Relaxed crystal structures

YBO3 (C2221), relaxed in r2SCAN:
{"group": "C222_1", "cell": {"a": 6.303, "b": 8.55, "c": 3.586}, "sites": [["Y", "4b", 0, 0.706, 0.25], ["B", "4a", 0.1464, 0, 0], ["O", "4b", 0, 0.092, 0.25], ["O", "8c", 0.278, 0.1155, 0.8088]]}

BeSiO3 (Aem2), relaxed in PBE0:
{"group": "Aem2", "cell": {"a": 5.253, "b": 8.681, "c": 4.636}, "sites": [["Be", "4a", 0, 0, 0.25], ["Si", "4c", 0.3218, 0.25, 0.057], ["O", "8d", 0.1542, 0.0966, 0], ["O", "4c", 0.4073, 0.25, 0.3918]]}

BeSiO3 (C2221), relaxed in r2SCAN:
{"group": "C222_1", "cell": {"a": 3.986, "b": 11.644, "c": 4.01}, "sites": [["Be", "4b", 0, 0.249, 0.25], ["Si", "4b", 0, 0.9142, 0.25], ["O", "4a", 0.2024, 0, 0], ["O", "8c", 0.2301, 0.1741, 0.5316]]}
